Relaxed point defects in CdHgMg2S4 (P-4m2)

Each is one defect in a periodic cell, named by the atoms that it adds and removes. Nearby atoms may have rearranged, and its site needn't be the most stable one. Unless it was free, the lattice is the bulk crystal's, which may come from another functional.

One Cd vacancy (Cd7Hg8Mg16S32), relaxed in r2SCAN+rVV10:
63
Lattice="-8.1801 -8.1801 0 8.1801 -8.1801 0 0 24.5402 11.3991" pbc="T T T"
Cd -4.09 -4.09 0.158
Cd 4.09 -4.09 0.158
S 0 -10.223 1.514
S -4.112 -6.199 1.527
S 4.113 -6.199 1.527
S 0 -6.137 1.514
S -4.067 -1.98 1.527
S 4.068 -1.98 1.527
S 0 -1.065 1.635
S 0 1.066 1.635
Mg -2.072 -6.138 2.858
Mg 2.072 -6.138 2.858
Mg -6.108 -2.042 2.858
Mg 6.109 -2.042 2.858
Mg -2.039 -1.83 2.897
Mg 2.04 -1.83 2.897
Mg -2.039 1.831 2.897
Mg 2.04 1.831 2.897
S -1.979 -4.004 4.06
S 1.98 -4.004 4.06
S -1.979 4.004 4.06
S 1.98 4.004 4.06
S -6.157 0 4.198
S 6.158 0 4.198
S -2.17 0 4.459
S 2.17 0 4.459
Hg -4.09 4.09 5.504
Hg 4.09 4.09 5.504
Hg 0 -4.063 5.71
Hg 0 0 5.745
Hg 0 4.064 5.71
Hg 0 8.18 5.775
Hg -3.904 8.18 5.943
Hg 3.905 8.18 5.943
S -4.024 6.02 7.217
S 4.025 6.02 7.217
S 0 6.091 7.218
S -4.024 10.341 7.217
S 0 10.27 7.218
S 4.025 10.341 7.217
S 0 2.07 7.293
S 0 14.291 7.293
Mg -6.073 10.228 8.532
Mg 6.074 10.228 8.532
Mg -2.106 14.313 8.532
Mg 2.107 14.313 8.532
Mg -2.012 6.203 8.62
Mg 2.013 6.203 8.62
Mg -2.012 10.158 8.62
Mg 2.013 10.158 8.62
S -1.927 8.18 9.934
S 1.928 8.18 9.934
S -6.062 12.275 9.93
S -2.118 12.266 9.93
S 2.119 12.266 9.93
S 6.062 12.275 9.93
S -2.058 16.361 9.888
S 2.059 16.361 9.888
Cd 0 12.614 11.108
Cd 0 20.108 11.108
Cd -4.207 16.361 11.287
Cd 4.208 16.361 11.287
Cd 0 16.361 11.364
